Relaxed structures from a DFT study of these cases:
- the etch step (*Ge)2(*SiH)GeH + F2(g) → (*Ge)2GeHF + *SiHF (F2 breaking the Ge-Si dimer bond) on Si0.5Ge0.5(100)-(2×1), with one H on each dimer atom
- the etch step F2(g) → F (on a further Si and a further Ge) + F (on its neighbour Si), with the surface's Si-Ge parted (the first reaction of F2 near the Ge-Si dimer bond of (*Ge)2(*SiH)GeH) on Si0.5Ge0.5(100)-(2×1), with one H on each dimer atom

They can include metastable forms and reference structures, such as a clean host or a free molecule. Learned potentials proposed many of the starting structures, and made any amorphous part.

A slab (Ge28H24Si28), relaxed in r2SCAN+rVV10 with the first 32 atoms held:
80
Lattice="11.0667 0 0 0 11.0667 0 0 0 25" pbc="T T F"
H 3.598 0.842 6.015
H 9.121 0.841 6.005
H 4.704 1.916 6.021
H 10.257 1.954 6.036
H 0.807 3.582 6.037
H 6.372 3.599 6.016
H 1.93 4.685 6.029
H 7.483 4.721 6.046
H 9.133 6.326 6.044
H 3.584 6.371 6
H 4.724 7.489 6.036
H 10.237 7.505 6.044
H 0.831 9.102 6.049
H 6.342 9.119 6.042
H 1.928 10.234 6.016
H 7.467 10.225 6.018
Ge 2.767 0 6.959
Ge 8.3 0 6.959
Si 0 2.767 6.959
Ge 5.533 2.767 6.959
Ge 2.767 5.533 6.959
Si 8.3 5.533 6.959
Si 0 8.3 6.959
Si 5.533 8.3 6.959
Si 1.383 1.383 8.343
Ge 6.917 1.383 8.343
Si 4.15 4.15 8.343
Ge 9.683 4.15 8.343
Si 1.383 6.917 8.343
Si 6.917 6.917 8.343
Ge 4.15 9.683 8.343
Ge 9.683 9.683 8.343
Si 2.725 2.807 9.675
Si 0.05 5.512 9.703
Ge 5.533 5.534 9.721
Ge 2.754 8.278 9.741
Si 8.258 8.303 9.688
Si 5.549 11.047 9.714
Ge 11.064 0.046 9.76
Ge 8.333 2.74 9.786
Ge 4.118 1.384 10.984
Ge 9.665 6.9 10.985
Si 1.367 4.127 11.135
Si 6.934 4.163 11.059
Si 1.395 9.702 11.055
Si 9.715 1.398 11.229
Ge 4.163 6.92 11.221
Ge 6.906 9.666 11.17
Ge 5.536 2.775 12.363
Si 8.28 5.543 12.357
Ge 11.052 8.325 12.36
Si 2.768 11.056 12.355
Si 0.036 2.764 12.581
Ge 2.729 5.492 12.614
Si 5.537 8.306 12.642
Ge 8.34 11.058 12.636
Si 1.459 1.287 13.821
Si 6.99 6.838 13.844
Si 4.081 9.776 13.838
Ge 6.828 1.438 13.932
Ge 4.226 4.076 13.944
Ge 9.631 4.238 13.851
Ge 1.286 6.987 13.924
Si 9.781 9.607 13.911
Si 4.993 0.458 15.11
Ge 3.258 2.179 15.143
Si 6.065 5.076 15.112
Si 10.524 6.051 15.133
Ge 8.799 7.782 15.12
Ge 2.264 8.876 15.122
Si 0.51 10.591 15.07
Ge 7.776 3.324 15.159
H 5.345 0.044 16.5
H 5.72 5.487 16.505
H 10.864 5.654 16.53
H 8.375 8.153 16.549
H 0.165 11.002 16.463
H 2.832 2.521 16.58
H 8.184 2.983 16.602
H 2.662 8.535 16.567

A slab (F2Ge28H24Si28), relaxed in r2SCAN+rVV10 with the first 32 atoms held:
82
Lattice="11.0667 0 0 0 11.0667 0 0 0 25" pbc="T T F"
H 3.598 0.842 6.015
H 9.121 0.841 6.005
H 4.704 1.916 6.021
H 10.257 1.954 6.036
H 0.807 3.582 6.037
H 6.372 3.599 6.016
H 1.93 4.685 6.029
H 7.483 4.721 6.046
H 9.133 6.326 6.044
H 3.584 6.371 6
H 4.724 7.489 6.036
H 10.237 7.505 6.044
H 0.831 9.102 6.049
H 6.342 9.119 6.042
H 1.928 10.234 6.016
H 7.467 10.225 6.018
Ge 2.767 0 6.959
Ge 8.3 0 6.959
Si 0 2.767 6.959
Ge 5.533 2.767 6.959
Ge 2.767 5.533 6.959
Si 8.3 5.533 6.959
Si 0 8.3 6.959
Si 5.533 8.3 6.959
Si 1.383 1.383 8.343
Ge 6.917 1.383 8.343
Si 4.15 4.15 8.343
Ge 9.683 4.15 8.343
Si 1.383 6.917 8.343
Si 6.917 6.917 8.343
Ge 4.15 9.683 8.343
Ge 9.683 9.683 8.343
Si 2.744 2.8 9.674
Si 0.034 5.518 9.704
Ge 5.527 5.539 9.724
Ge 2.753 8.279 9.741
Si 8.265 8.284 9.688
Si 5.543 11.064 9.713
Ge 11.065 0.045 9.759
Ge 8.336 2.737 9.787
Ge 4.145 1.409 11.029
Ge 9.643 6.876 11.031
Si 1.374 4.131 11.093
Si 6.935 4.165 11.053
Si 1.397 9.703 11.055
Ge 6.901 9.661 11.122
Si 9.717 1.396 11.23
Ge 4.156 6.922 11.228
Ge 5.578 2.821 12.427
Si 8.237 5.503 12.417
Ge 11.052 8.322 12.363
Si 2.771 11.062 12.358
Si 0.071 2.775 12.541
Ge 2.701 5.483 12.593
Si 5.539 8.34 12.613
Ge 8.328 11.02 12.594
Si 1.459 1.293 13.814
Ge 9.69 4.228 13.847
Si 6.963 6.884 13.844
Si 4.073 9.778 13.839
Ge 6.831 1.372 13.928
Ge 1.283 6.988 13.926
Si 9.776 9.608 13.902
Ge 4.191 4.101 13.956
Si 4.978 0.451 15.128
Ge 3.249 2.184 15.15
Si 10.525 6.059 15.15
Ge 8.796 7.791 15.123
Ge 2.256 8.88 15.121
Si 0.507 10.593 15.054
Ge 8.494 2.599 15.204
Si 5.495 5.656 15.215
H 9.502 1.61 15.823
F 4.451 6.735 15.82
H 6.164 5.027 16.375
H 5.334 0.039 16.516
H 10.865 5.66 16.545
H 0.173 10.995 16.451
H 2.818 2.519 16.584
F 7.807 3.381 16.622
H 8.378 8.165 16.552
H 2.621 8.575 16.577

A slab (F2Ge28H24Si28), relaxed in r2SCAN+rVV10 with the first 32 atoms held:
82
Lattice="11.0667 0 0 0 11.0667 0 0 0 25" pbc="T T F"
H 3.598 0.842 6.015
H 9.121 0.841 6.005
H 4.704 1.916 6.021
H 10.257 1.954 6.036
H 0.807 3.582 6.037
H 6.372 3.599 6.016
H 1.93 4.685 6.029
H 7.483 4.721 6.046
H 9.133 6.326 6.044
H 3.584 6.371 6
H 4.724 7.489 6.036
H 10.237 7.505 6.044
H 0.831 9.102 6.049
H 6.342 9.119 6.042
H 1.928 10.234 6.016
H 7.467 10.225 6.018
Ge 2.767 0 6.959
Ge 8.3 0 6.959
Si 0 2.767 6.959
Ge 5.533 2.767 6.959
Ge 2.767 5.533 6.959
Si 8.3 5.533 6.959
Si 0 8.3 6.959
Si 5.533 8.3 6.959
Si 1.383 1.383 8.343
Ge 6.917 1.383 8.343
Si 4.15 4.15 8.343
Ge 9.683 4.15 8.343
Si 1.383 6.917 8.343
Si 6.917 6.917 8.343
Ge 4.15 9.683 8.343
Ge 9.683 9.683 8.343
Si 5.54 0.002 9.714
Si 2.743 2.802 9.671
Si 0.031 5.52 9.705
Ge 5.528 5.538 9.726
Ge 2.757 8.275 9.744
Si 8.264 8.284 9.684
Ge 0 0.043 9.756
Ge 8.334 2.739 9.789
Ge 4.144 1.418 11.03
Ge 9.634 6.877 11.032
Si 1.376 4.133 11.088
Si 6.934 4.165 11.061
Si 1.398 9.702 11.053
Ge 6.899 9.659 11.114
Si 9.72 1.393 11.225
Ge 4.159 6.918 11.236
Ge 5.575 2.824 12.439
Si 8.234 5.507 12.429
Ge 11.052 8.319 12.358
Si 2.773 11.064 12.352
Si 0.08 2.767 12.532
Ge 2.711 5.464 12.6
Si 5.555 8.336 12.614
Ge 8.337 11.008 12.582
Si 1.466 1.294 13.812
Ge 9.709 4.222 13.825
Si 4.076 9.777 13.828
Ge 6.84 1.35 13.904
Si 6.965 6.88 13.879
Ge 1.285 6.983 13.916
Si 9.776 9.598 13.9
Ge 4.202 4.095 13.996
Si 4.988 0.443 15.121
Si 10.532 6.051 15.142
Ge 8.806 7.785 15.14
Ge 2.248 8.888 15.108
Si 0.494 10.605 15.053
Ge 3.255 2.17 15.165
Ge 8.313 2.779 15.183
Si 5.277 5.874 15.184
H 4.206 6.917 15.157
F 7.234 3.926 15.992
H 9.055 2.087 16.341
H 0.143 11.022 16.442
H 5.35 0.022 16.505
H 10.876 5.646 16.535
H 2.819 2.487 16.601
H 8.408 8.168 16.571
H 2.638 8.561 16.557
F 5.547 5.69 16.747
